Relaxed structures: Hg0.125Zn0.875S/Zn0.875Mg0.125S on Zn0.875Mg0.125S(001)

Each layer is strained to the substrate's lattice, and an alloy is one quasirandom cell.

Bulk Hg0.125Zn0.875S, strained in its (001) plane (Hg0.125Zn0.875S), relaxed in r2SCAN+rVV10:
{"group": "C2", "cell": {"a": 10.812, "b": 10.812, "c": 10.949, "beta": 90.0}, "sites": [["Hg", "4c", 0.128, 0.8773, 0.8718], ["S", "2a", 0, 0.2499, 0], ["S", "2a", 0, 0.7339, 0], ["S", "2b", 0, 0.2518, 0.5], ["S", "2b", 0, 0.7496, 0.5], ["S", "4c", 0.0012, 0.4988, 0.253], ["S", "4c", 0.0082, 0.0083, 0.2612], ["S", "4c", 0.242, 0.5086, 0.989], ["S", "4c", 0.2421, 0.2423, 0.2634], ["S", "4c", 0.2492, 0.4992, 0.4973], ["S", "4c", 0.2498, 0.2496, 0.7495], ["Zn", "4c", 0.1223, 0.3743, 0.8718], ["Zn", "4c", 0.1228, 0.3755, 0.3779], ["Zn", "4c", 0.1239, 0.6217, 0.6215], ["Zn", "4c", 0.1245, 0.1281, 0.1277], ["Zn", "4c", 0.1256, 0.1278, 0.622], ["Zn", "4c", 0.1259, 0.622, 0.1288], ["Zn", "4c", 0.1279, 0.8741, 0.3782]]}

Bulk Zn0.875Mg0.125S, strained in its (001) plane (2 Mg, 16 S and 14 Zn atoms), relaxed in r2SCAN+rVV10:
32
Lattice="7.6452 0 0 0 7.6452 0 0 0 10.8092" pbc="T T T"
Zn 0.011 0.012 0.692
Zn 3.813 0.01 0.686
Zn 0.012 3.812 0.697
Mg 3.814 3.808 0.696
S 1.913 0.008 2.043
S 5.733 0.002 2.028
S 1.859 3.82 2.096
S 5.789 3.823 2.082
Zn 1.9 1.902 3.393
Zn 5.745 1.901 3.393
Zn 1.899 5.749 3.397
Zn 5.744 5.747 3.396
S 0.007 1.905 4.729
S 3.815 1.911 4.712
S 0 5.741 4.746
S 3.82 5.736 4.729
Zn 0.01 0.012 6.065
Zn 3.808 0.013 6.061
Zn 0.011 3.811 6.065
Zn 3.809 3.812 6.063
S 5.737 0.051 7.362
S 1.909 3.823 7.43
S 5.734 3.766 7.376
S 1.903 7.644 7.415
Zn 1.9 1.9 8.767
Zn 5.745 1.898 8.761
Zn 1.902 5.744 8.772
Mg 5.75 5.741 8.761
S 3.824 1.857 10.081
S 7.644 1.913 10.134
S 3.776 5.782 10.133
S 0.054 5.733 10.186

A superlattice of the two layers (4 Hg, 3 Mg, 48 S and 41 Zn atoms), relaxed in r2SCAN:
96
Lattice="7.6452 0 0 0 7.6452 0 0 0 32.6376" pbc="T T T"
Zn 3.793 3.848 0.676
Zn 0.03 3.856 0.689
Hg 0.045 7.637 0.696
Zn 3.792 7.621 0.673
S 5.734 3.961 1.956
S 1.912 3.827 2.082
S 5.607 7.518 2.081
S 2.044 0.001 2.207
Zn 1.934 1.941 3.473
Hg 5.731 1.958 3.468
Zn 1.928 5.709 3.486
Zn 5.716 5.708 3.492
S 3.823 5.718 4.847
S 7.643 5.731 4.817
S 0.126 1.914 4.927
S 3.707 1.915 4.953
Zn 0.017 3.849 6.206
Zn 3.81 3.843 6.204
Zn 0.014 7.62 6.206
Zn 3.806 7.616 6.211
S 5.73 0 7.536
S 1.926 3.84 7.534
S 5.721 3.825 7.506
S 1.911 7.637 7.565
Zn 1.937 1.933 8.863
Zn 5.703 1.93 8.862
Zn 1.93 5.723 8.866
Zn 5.699 5.719 8.859
S -0.001 2.048 10.135
S 0 5.614 10.114
S 3.803 5.735 10.231
S 3.818 1.914 10.258
Hg 0.04 0.004 11.576
Zn 0.028 3.845 11.599
Zn 3.796 3.84 11.595
Zn 3.793 7.632 11.583
S 5.737 3.954 12.877
S 1.91 3.82 12.997
S 5.615 7.53 12.984
S 2.029 0.003 13.099
Zn 1.924 1.929 14.383
Hg 5.736 1.954 14.391
Zn 1.92 5.715 14.386
Zn 5.73 5.718 14.394
S 0.003 5.724 15.733
S 3.827 5.752 15.726
S 0.129 1.917 15.862
S 3.696 1.871 15.861
Zn 0.028 3.852 17.147
Zn 0.02 7.611 17.128
Zn 3.805 7.602 17.14
Mg 3.818 3.849 17.187
S 5.806 3.826 18.528
S 1.908 7.605 18.499
S 5.739 7.629 18.459
S 1.86 3.846 18.563
Zn 1.901 1.89 19.809
Zn 5.751 1.89 19.818
Zn 5.751 5.744 19.843
Zn 1.9 5.741 19.884
S 3.817 1.905 21.132
S 0.011 1.898 21.153
S 3.833 5.731 21.18
S 7.639 5.735 21.201
Zn 0.008 0.013 22.492
Zn 3.812 0.014 22.489
Zn 0.009 3.798 22.495
Zn 3.813 3.8 22.493
S 5.739 0.049 23.786
S 5.735 3.765 23.807
S 1.902 7.643 23.833
S 1.909 3.819 23.854
Zn 1.894 1.894 25.18
Zn 5.749 1.893 25.176
Zn 1.895 5.746 25.187
Mg 5.752 5.745 25.18
S 3.823 1.846 26.478
S 7.641 1.906 26.548
S 3.775 5.798 26.535
S 0.05 5.738 26.607
Zn 0.005 0.017 27.929
Zn 3.812 0.017 27.91
Zn 0.006 3.806 27.913
Mg 3.814 3.806 27.858
S 1.915 0.028 29.268
S 5.724 0.011 29.265
S 1.886 3.8 29.263
S 5.756 3.816 29.261
Zn 1.922 5.729 30.548
Zn 1.928 1.924 30.622
Zn 5.71 1.923 30.613
Zn 5.709 5.727 30.588
S 0.013 5.626 31.836
S 7.642 2.035 31.895
S 3.792 5.737 31.933
S 3.818 1.91 31.996
